Relaxed structures from a DFT study of randomly placed Al atoms on Ti sites in TiN (Fm-3m); 5.8 per 100 lattice sites, or 12% of the Ti sites

They can include metastable forms, forms that only their symmetry keeps from distorting, and reference structures, such as a clean host or a free molecule. Many lattices were held, and may come from another functional. Learned potentials proposed many of the starting structures, and made any amorphous part.

A periodic cell (12 Al, 104 N and 92 Ti atoms), relaxed in PBEsol with the lattice free:
208
Lattice="6.2969 -8.3967 6.2942 -10.4892 -6.2899 0.0045 4.2035 -6.2954 -10.4928" pbc="T T T"
N -2.089 -8.385 -8.459
N -4.184 -14.751 -8.396
Ti -4.186 -12.578 -8.389
N -2.088 -12.594 -8.4
Ti 0.019 -12.592 -8.401
N -4.193 -10.488 -8.389
Ti -2.097 -10.491 -8.367
N 0.01 -10.488 -8.387
Ti 2.105 -10.5 -8.408
Ti 0.009 -8.395 -8.399
Ti 4.197 -8.393 -8.398
N 2.099 -8.321 -8.398
Al 2.107 -6.289 -8.405
N 4.13 -6.298 -8.403
N 6.303 -10.497 -6.378
N 2.104 -6.292 -6.365
Ti -2.077 -16.785 -6.283
N 0.017 -16.787 -6.299
Ti -4.188 -14.678 -6.289
N -2.085 -14.677 -6.291
Ti 0.015 -14.689 -6.311
N 2.107 -14.692 -6.3
N -4.192 -12.588 -6.299
Ti -2.096 -12.578 -6.298
N 0.008 -12.586 -6.295
Ti 2.11 -12.587 -6.301
N 4.201 -12.599 -6.292
Ti 6.295 -12.584 -6.27
N -6.288 -10.479 -6.287
Ti -4.184 -10.494 -6.285
N -2.093 -10.489 -6.291
Ti 0.002 -10.493 -6.287
N 2.107 -10.491 -6.304
Ti 4.2 -10.501 -6.283
Ti -2.092 -8.395 -6.309
Ti 2.098 -8.4 -6.297
N 4.196 -8.398 -6.291
Ti -0.005 -6.292 -6.294
Ti 4.21 -6.295 -6.287
Ti 2.092 -4.178 -6.287
N -4.184 -8.385 -6.194
N -0.008 -8.394 -6.211
N 0.015 -18.874 -4.195
Ti 2.11 -18.901 -4.207
N -2.093 -16.779 -4.191
Ti 0 -16.783 -4.192
N 2.173 -16.788 -4.196
Al 4.198 -16.792 -4.195
N 6.231 -16.793 -4.2
N 4.212 -14.762 -4.195
N -4.19 -14.697 -4.199
Ti -2.089 -14.691 -4.196
N 0.014 -14.692 -4.198
Ti 2.11 -14.675 -4.194
Ti 6.288 -14.678 -4.191
N 8.396 -14.699 -4.204
Ti -4.205 -12.586 -4.209
Ti 0.012 -12.592 -4.198
N 2.108 -12.588 -4.192
Ti 4.207 -12.585 -4.198
N 6.296 -12.59 -4.2
Ti 8.392 -12.568 -4.203
Ti -6.287 -10.515 -4.198
Ti -2.1 -10.517 -4.23
Ti 2.1 -10.498 -4.186
N 4.205 -10.485 -4.192
Ti 6.309 -10.505 -4.203
N -4.185 -10.419 -4.191
N -0.006 -10.418 -4.19
Al -4.181 -8.371 -4.163
Al -0.026 -8.391 -4.17
N 2.024 -8.389 -4.194
Ti 4.202 -8.381 -4.195
N 0.001 -6.362 -4.196
N -4.191 -6.283 -4.193
Ti -2.081 -6.257 -4.207
Ti 2.106 -6.288 -4.185
N 4.193 -6.298 -4.186
Ti 0.006 -4.186 -4.186
N 2.101 -4.197 -4.198
N -2.095 -12.58 -4.109
N -6.219 -8.381 -4.127
N -2.106 -8.393 -4.122
N -4.186 -8.389 -2.159
N -0.06 -8.397 -2.159
Ti 0.023 -18.877 -2.09
Ti -2.077 -16.783 -2.095
N 0.011 -16.781 -2.095
Ti 2.097 -16.788 -2.084
Ti -4.203 -14.676 -2.095
Ti 0.011 -14.686 -2.087
N 2.101 -14.682 -2.095
Ti 4.199 -14.688 -2.074
N 6.378 -14.695 -2.098
N -2.089 -14.607 -2.092
N 8.405 -12.667 -2.104
N -4.128 -12.581 -2.098
Al -2.092 -12.562 -2.076
N -0.058 -12.582 -2.096
Ti 2.104 -12.587 -2.095
N 4.2 -12.598 -2.101
Ti 6.296 -12.589 -2.108
Ti -4.231 -10.528 -2.096
Ti 0.048 -10.502 -2.091
N 2.104 -10.491 -2.087
Ti 4.185 -10.497 -2.094
N 6.302 -10.489 -2.097
N -6.293 -10.418 -2.092
N -8.316 -8.39 -2.098
Al -6.264 -8.387 -2.118
Al -2.107 -8.425 -2.106
Ti 2.117 -8.389 -2.09
N 4.196 -8.394 -2.101
N -6.283 -6.361 -2.093
N -2.1 -6.37 -2.092
Ti -4.186 -6.253 -2.067
Ti -0.001 -6.274 -2.087
N 2.095 -6.298 -2.094
Ti 4.189 -6.298 -2.091
Ti -2.083 -4.199 -2.074
N 0.005 -4.197 -2.105
Ti 2.1 -4.21 -2.101
Ti -0.003 -2.115 -2.099
N -2.098 -10.497 -2.045
N -2.095 -12.521 -0.059
N -2.094 -8.459 -0.079
N -6.281 -8.395 -0.082
N -2.087 -16.782 0.002
Ti 0.005 -16.777 -0.01
N -4.192 -14.686 0.01
Ti -2.089 -14.709 0.006
N 0.007 -14.688 0.007
Ti 2.108 -14.686 -0.018
N 4.202 -14.697 0
Ti -4.214 -12.587 0.016
Ti 0.022 -12.594 0.01
Ti 4.206 -12.597 -0.006
N 6.295 -12.593 0.008
Ti -6.282 -10.502 0
N -4.129 -10.485 0.002
Al -2.094 -10.49 -0.033
N -0.061 -10.486 -0.008
Ti 2.095 -10.484 -0.009
N 4.211 -10.486 -0.002
Ti 6.312 -10.495 0.013
Ti -8.384 -8.374 -0.001
Ti -4.2 -8.383 0.022
Ti 0.013 -8.391 0.019
Ti 4.2 -8.379 -0.015
Ti -10.465 -6.292 -0.004
N -8.393 -6.29 0.008
Ti -6.301 -6.296 0.001
N -4.196 -6.292 0.003
Ti -2.099 -6.273 -0.001
N 0.001 -6.302 -0.003
Ti 2.114 -6.309 -0.021
N 4.203 -6.293 -0.009
Ti -4.183 -4.208 -0.005
N -2.1 -4.194 0.003
Ti -0.017 -4.202 -0.021
N -6.289 -4.127 0
Ti -2.095 -2.125 0.002
N 0.008 -2.104 -0.006
N 2.108 -12.583 0.086
N 2.102 -8.399 0.09
N 2.094 -4.204 0.076
N -2.083 -10.49 2.012
Ti -2.114 -16.787 2.093
Ti -4.163 -14.686 2.096
N -2.089 -14.68 2.099
Ti -0.02 -14.665 2.094
N -4.19 -12.59 2.099
Ti -2.098 -12.589 2.113
N 0.084 -12.585 2.103
Al 2.105 -12.588 2.098
N 4.126 -12.592 2.109
N -6.361 -10.487 2.1
Ti -4.182 -10.491 2.092
Ti -0.003 -10.492 2.093
N 2.1 -10.498 2.099
Ti 4.223 -10.518 2.092
N 6.3 -10.492 2.101
Ti -6.286 -8.396 2.101
N -4.197 -8.394 2.092
Ti -2.092 -8.392 2.107
N 0.093 -8.401 2.101
Al 2.128 -8.392 2.118
N -2.094 -6.301 2.092
Ti -0.018 -6.308 2.094
N 2.102 -6.292 2.097
Ti 4.222 -6.276 2.082
N 0.069 -4.202 2.097
Al 2.094 -4.215 2.09
N 4.135 -8.398 2.159
N 2.107 -12.592 4.11
N 2.167 -8.397 4.128
Ti -2.087 -14.678 4.202
Ti -4.177 -12.58 4.193
N -2.093 -12.591 4.189
Ti -0.007 -12.591 4.188
Ti -2.095 -10.5 4.188
Ti 2.098 -10.518 4.212
N 4.2 -10.421 4.207
Ti -0.01 -8.39 4.178
Al 4.189 -8.394 4.19
N 6.222 -8.401 4.193
N 4.205 -6.371 4.2
N 0 -10.487 4.269

A periodic cell (12 Al, 104 N and 92 Ti atoms), relaxed in PBEsol with the lattice free:
208
Lattice="-10.4959 -0.0008 -6.2877 -4.2073 8.3811 8.3996 4.2099 8.3844 -8.4017" pbc="T T T"
N -6.286 8.382 -12.593
Ti -4.173 8.382 -12.595
N -6.291 6.289 -10.487
Ti -4.183 6.273 -10.475
Ti -6.3 8.391 -10.487
Ti -2.084 8.377 -10.497
N 0.014 8.382 -10.493
Ti -8.382 10.488 -10.487
N -6.288 10.483 -10.491
Ti -4.194 10.488 -10.496
N -4.191 8.387 -10.417
Ti -8.395 4.192 -8.398
N -6.289 4.186 -8.393
N -8.397 6.293 -8.394
Ti -6.289 6.275 -8.384
Ti -2.087 6.282 -8.401
N -4.184 6.37 -8.385
Ti -8.403 8.384 -8.381
N -6.227 8.384 -8.376
Al -4.194 8.405 -8.357
N -2.159 8.376 -8.386
Ti 0.001 8.361 -8.396
N 2.108 8.388 -8.406
N -8.398 10.474 -8.385
Ti -6.313 10.481 -8.421
Ti -2.075 10.488 -8.401
Ti -8.391 12.57 -8.403
N -4.191 10.418 -8.33
N -6.288 12.572 -8.323
N -10.495 2.098 -6.285
Ti -8.374 2.085 -6.302
N -6.293 2.097 -6.292
N -8.396 4.193 -6.288
Ti -6.281 4.199 -6.294
N -4.125 4.187 -6.296
Al -2.066 4.163 -6.283
N -10.492 6.289 -6.289
Ti -8.379 6.294 -6.294
N -6.296 6.28 -6.287
Ti -4.215 6.254 -6.317
Ti 0.014 6.304 -6.308
N 2.104 6.28 -6.299
N -8.402 8.386 -6.283
Ti -6.329 8.365 -6.278
N -4.196 8.438 -6.303
Ti -2.052 8.388 -6.307
N 0.004 8.39 -6.303
Ti 2.084 8.378 -6.306
Ti -8.407 10.469 -6.282
N -6.252 10.536 -6.287
Al -4.216 10.467 -6.293
N -2.157 10.479 -6.29
Ti 0.003 10.475 -6.305
N 2.104 10.478 -6.304
Al -6.276 12.548 -6.285
N -4.248 12.503 -6.29
N -8.322 12.569 -6.286
Ti -2.087 12.57 -6.298
N -6.284 14.594 -6.288
N -10.489 14.663 -6.29
Ti -8.386 14.677 -6.298
N -2.091 6.208 -6.243
N -2.101 4.191 -4.261
N -4.197 10.403 -4.254
Ti -10.505 2.109 -4.167
N -8.396 2.09 -4.189
Ti -6.291 2.088 -4.196
N -4.122 2.097 -4.202
N -10.5 4.198 -4.193
Ti -8.389 4.198 -4.177
N -6.292 4.193 -4.192
Ti -4.228 4.185 -4.194
Ti 0.046 4.204 -4.181
Ti -10.498 6.273 -4.2
N -8.397 6.298 -4.188
Ti -6.306 6.299 -4.195
Al -2.117 6.266 -4.223
N -0.074 6.281 -4.202
Ti 2.104 6.266 -4.21
N -4.139 6.354 -4.208
N -2.153 8.315 -4.214
Ti -8.378 8.385 -4.193
N -6.217 8.384 -4.193
Al -4.172 8.38 -4.236
Ti 0.013 8.369 -4.2
N 2.102 8.377 -4.197
Ti -10.466 10.494 -4.198
N -8.391 10.468 -4.185
Ti -6.322 10.463 -4.161
Ti -2.094 10.497 -4.18
N -0.004 10.476 -4.203
N -10.501 12.569 -4.191
Ti -8.396 12.563 -4.169
N -6.288 12.564 -4.249
Ti -4.19 12.589 -4.169
N -2.099 12.574 -4.207
Ti 0.001 12.593 -4.201
Ti -10.503 14.652 -4.182
N -8.396 14.672 -4.186
Ti -6.287 14.672 -4.182
N -4.188 14.669 -4.196
N -10.566 8.389 -4.131
N -2.095 2.101 -2.197
N -2.1 6.282 -2.179
N -4.195 8.388 -2.175
N -6.3 2.101 -2.1
Ti -4.2 2.103 -2.1
Ti 0 2.095 -2.1
Ti -10.502 4.183 -2.083
N -8.403 4.19 -2.085
Ti -6.3 4.202 -2.087
N -4.198 4.196 -2.105
Ti -2.092 4.187 -2.082
N 0.004 4.189 -2.102
N -10.498 6.347 -2.091
Ti -8.391 6.28 -2.078
N -6.301 6.296 -2.092
Ti -4.205 6.289 -2.08
Ti -0.004 6.289 -2.093
N -12.544 8.386 -2.146
Al -10.517 8.384 -2.112
N -8.47 8.384 -2.096
Ti -6.291 8.387 -2.105
Ti -2.105 8.389 -2.087
N -0.007 8.381 -2.102
N -10.498 10.409 -2.088
Ti -12.6 10.507 -2.067
Ti -8.389 10.488 -2.089
Ti -4.199 10.471 -2.093
N -2.102 10.473 -2.1
Ti -0.003 10.472 -2.093
N -12.59 12.571 -2.093
Ti -10.51 12.569 -2.1
N -8.4 12.572 -2.081
Ti -6.296 12.562 -2.094
N -4.2 12.563 -2.099
Ti -2.102 12.563 -2.107
N 0.002 12.575 -2.093
N -6.296 14.65 -2.09
Ti -4.203 14.661 -2.094
N -2.099 14.672 -2.105
Ti 0.004 14.676 -2.111
N -6.296 10.479 -1.998
N -10.498 8.384 -0.059
N -4.201 2.094 -0.002
Ti -2.106 2.1 -0.007
Ti -8.393 4.223 -0.008
N -6.303 4.194 0.012
Ti -4.204 4.217 -0.007
N -2.107 4.197 -0.002
Ti -0.012 4.195 -0.021
N -12.6 6.286 0.011
Ti -10.492 6.283 0.008
N -8.393 6.294 0.012
Ti -6.303 6.28 0.007
N -4.205 6.299 0
Ti -2.105 6.288 -0.007
Ti -12.611 8.38 0.02
Ti -8.395 8.363 0.011
Ti -4.186 8.365 -0.044
Ti 0 8.389 -0.008
N -12.603 10.473 0.005
Ti -10.495 10.485 0.015
N -8.327 10.471 0.016
Ti -2.095 10.48 -0.027
N 0 10.48 0.002
Ti -8.401 12.577 0.003
Ti -4.187 12.588 -0.023
N -2.101 12.568 0.004
Ti -0.012 12.565 0.012
N -4.206 14.663 0.001
Ti -2.107 14.667 0.005
N -2.107 8.383 0.073
N -6.288 8.452 0.076
Al -6.283 10.481 0.059
N -4.256 10.473 0.053
N -6.297 12.51 0.083
N -4.209 4.19 2.097
Ti -2.107 4.193 2.093
Ti -8.397 6.298 2.1
Ti -4.199 6.28 2.092
N -6.297 6.375 2.103
N -2.11 6.366 2.1
N -12.592 8.374 2.113
Ti -10.498 8.378 2.112
N -8.335 8.391 2.102
Al -6.264 8.43 2.106
N -4.191 8.438 2.103
Al -2.122 8.409 2.117
N -2.175 10.425 2.099
Ti -8.464 10.486 2.105
N -6.251 10.478 2.111
Al -4.21 10.466 2.099
N -4.243 12.508 2.1
Ti -2.1 12.576 2.108
N -6.296 8.447 4.126
N -4.261 10.481 4.144
N -2.104 4.197 4.191
Ti -6.301 6.272 4.2
N -4.207 6.293 4.194
Ti -2.115 6.272 4.211
N -10.501 8.379 4.204
Ti -8.413 8.371 4.2
Ti -4.196 8.364 4.243
Al -6.286 10.493 4.153
Ti -6.298 8.389 6.304
N -4.204 8.387 6.298
Ti -4.195 8.38 8.374

A periodic cell (12 Al, 104 N and 92 Ti atoms), relaxed in PBEsol with the lattice free:
208
Lattice="0.0002 -8.3939 8.3936 -4.199 8.404 8.4036 -12.57 -2.0941 -2.0944" pbc="T T T"
N -8.383 -2.093 -0.08
Ti -10.477 -2.119 0.015
Ti -6.292 -2.099 0.005
N -12.572 -2.02 -0.004
N -6.29 -0.003 -0.003
N -12.573 0.017 2.021
N -12.576 -4.197 2.103
Ti -10.487 -4.187 2.089
Ti -12.559 -2.09 2.116
N -10.473 -2.087 2.101
Ti -8.39 -2.085 2.069
N -6.293 -2.099 2.094
Ti -4.201 -2.091 2.092
N -2.091 -2.09 2.094
Ti -10.485 0.012 2.111
Ti -6.276 0 2.079
N -4.184 0.006 2.108
Ti -2.098 0.005 2.098
N -14.66 2.109 2.108
Ti -12.56 2.105 2.122
N -10.486 2.102 2.107
Ti -4.188 2.098 2.112
N -8.382 -4.19 2.171
N -8.384 -0.002 2.174
Ti -10.48 -6.3 4.178
N -8.38 -6.221 4.208
Ti -12.557 -4.173 4.194
N -10.4 -4.188 4.207
Al -8.381 -4.174 4.202
N -6.361 -4.187 4.195
Ti -4.189 -4.202 4.212
N -2.089 -4.194 4.204
N -12.573 -2.089 4.205
Ti -10.498 -2.092 4.206
N -8.382 -2.092 4.199
Ti -6.257 -2.088 4.208
N -4.187 -2.099 4.199
Ti -2.102 -2.1 4.194
Ti -12.57 -0.009 4.185
N -10.407 0 4.203
Al -8.382 -0.012 4.205
N -6.366 0.007 4.201
Ti -4.192 0.004 4.207
N -2.092 0.002 4.205
N -8.389 2.035 4.208
Ti -14.668 2.125 4.177
Ti -10.484 2.108 4.193
Ti -6.281 2.117 4.211
N -4.193 2.101 4.199
Ti -2.102 2.101 4.198
N -14.676 4.219 4.217
Ti -8.388 4.2 4.219
N -6.301 4.202 4.206
Ti -4.196 4.198 4.212
N -12.573 -6.288 4.269
N -14.671 0.005 4.28
N -12.57 2.103 4.275
N -8.385 -4.194 6.223
N -8.386 0.009 6.229
Al -10.488 -8.388 6.318
N -8.456 -8.436 6.292
Ti -6.282 -8.37 6.316
N -2.092 -6.366 6.306
Al -12.564 -6.303 6.317
N -10.531 -6.344 6.303
Ti -8.375 -6.296 6.311
N -6.292 -6.299 6.295
Ti -4.203 -6.29 6.295
N -12.628 -4.259 6.307
Ti -10.481 -4.17 6.316
Ti -6.274 -4.202 6.308
N -4.183 -4.192 6.297
Ti -2.098 -4.21 6.279
N -14.657 -2.084 6.305
Ti -12.546 -2.089 6.293
N -10.486 -2.09 6.302
Ti -8.399 -2.094 6.328
N -6.286 -2.095 6.312
Ti -4.194 -2.09 6.301
Al -14.664 0.017 6.307
Ti -10.485 -0.004 6.303
Ti -6.281 -0.003 6.304
N -4.193 0.006 6.294
Ti -2.093 0.004 6.285
N -12.641 0.064 6.304
N -14.611 2.051 6.306
Al -12.6 2.099 6.307
N -10.572 2.104 6.305
Ti -8.395 2.126 6.301
Ti -4.185 2.101 6.281
Ti -14.699 4.219 6.31
N -12.591 4.201 6.304
Ti -10.462 4.189 6.321
N -8.387 4.204 6.296
Ti -6.31 4.21 6.291
N -4.203 4.206 6.303
Ti -8.395 6.281 6.31
Ti -4.187 6.302 6.316
N -12.514 -8.337 6.35
N -2.092 -2.092 6.371
N -6.283 2.106 6.386
N -10.526 -8.388 8.347
N -2.093 -8.387 8.324
N -14.672 0.008 8.331
N -12.579 2.115 8.336
Al -12.548 -8.37 8.366
Ti -8.366 -8.379 8.402
Ti -4.204 -8.389 8.394
N -12.568 -6.343 8.352
Ti -10.46 -6.265 8.427
N -8.381 -6.291 8.393
Ti -6.284 -6.294 8.388
N -4.185 -6.288 8.403
Ti -2.114 -6.301 8.391
Ti -12.552 -4.175 8.424
N -10.473 -4.187 8.398
Ti -8.383 -4.196 8.395
N -6.293 -4.19 8.405
Ti -4.203 -4.193 8.388
N -2.03 -4.147 8.396
Ti -14.671 -2.093 8.435
N -12.568 -2.09 8.398
Ti -10.479 -2.099 8.391
N -8.385 -2.094 8.402
Ti -6.286 -2.087 8.404
N -4.104 -2.096 8.4
Al -2.068 -2.112 8.398
Ti -12.565 -0.004 8.43
N -10.476 0.008 8.4
Ti -8.388 -0.001 8.408
Ti -4.203 -0.014 8.396
N -6.289 0.084 8.403
Ti -14.686 2.131 8.437
Ti -10.484 2.114 8.407
N -8.323 2.103 8.397
Al -6.274 2.114 8.402
N -4.177 2.109 8.405
N -6.288 4.135 8.403
Ti -16.758 4.213 8.404
N -14.669 4.214 8.401
Ti -12.577 4.214 8.414
N -10.489 4.21 8.404
Ti -8.402 4.211 8.388
Ti -4.193 4.249 8.396
N -8.391 6.304 8.402
Ti -6.276 6.309 8.406
N -4.195 6.306 8.41
Ti -4.196 8.361 8.4
N -2.092 -2.094 10.426
N -6.287 2.105 10.426
Ti -8.396 -6.295 10.487
N -6.289 -6.287 10.492
N -2.021 -6.293 10.479
Ti -14.669 -4.188 10.514
N -12.585 -4.19 10.502
Ti -10.49 -4.207 10.485
N -8.378 -4.194 10.508
Ti -6.273 -4.186 10.502
N -4.188 -4.195 10.5
Ti -2.113 -4.201 10.524
N -14.668 -2.087 10.508
Ti -12.587 -2.086 10.491
Ti -8.378 -2.087 10.491
N -6.29 -2.085 10.496
Ti -4.202 -2.087 10.497
Ti -14.678 0.011 10.51
N -12.589 0.013 10.508
Ti -10.487 0.023 10.492
N -8.38 0.008 10.506
Ti -6.283 -0.002 10.502
N -4.2 0.005 10.506
Ti -16.762 2.111 10.506
N -14.672 2.108 10.511
Ti -12.576 2.102 10.502
N -10.486 2.109 10.501
Ti -8.402 2.103 10.502
Ti -4.186 2.101 10.532
Ti -10.477 4.206 10.486
N -8.387 4.21 10.509
Ti -6.287 4.22 10.524
N -4.199 4.209 10.501
N -10.489 -2.089 10.573
Ti -12.593 -4.204 12.576
N -10.482 -4.127 12.599
Ti -14.686 -2.087 12.581
Al -10.506 -2.092 12.613
N -8.47 -2.091 12.601
Ti -6.292 -2.11 12.59
N -4.187 -2.093 12.596
N -10.496 -0.053 12.608
Ti -16.753 0.017 12.575
Ti -12.591 0.036 12.581
Ti -8.404 0.023 12.597
Ti -4.184 0.017 12.6
Ti -10.483 2.107 12.604
N -8.393 2.113 12.596
Ti -6.295 2.12 12.606
N -4.194 2.115 12.6
N -12.523 -2.092 12.659
N -14.672 0.007 12.671
N -6.296 0.006 12.665
N -10.563 -2.083 14.638
Al -12.587 -2.075 14.675
N -14.608 -2.025 14.69
N -6.298 -2.019 14.699
N -8.321 0.005 14.695
Al -6.297 0.008 14.695
N -4.271 0.013 14.703
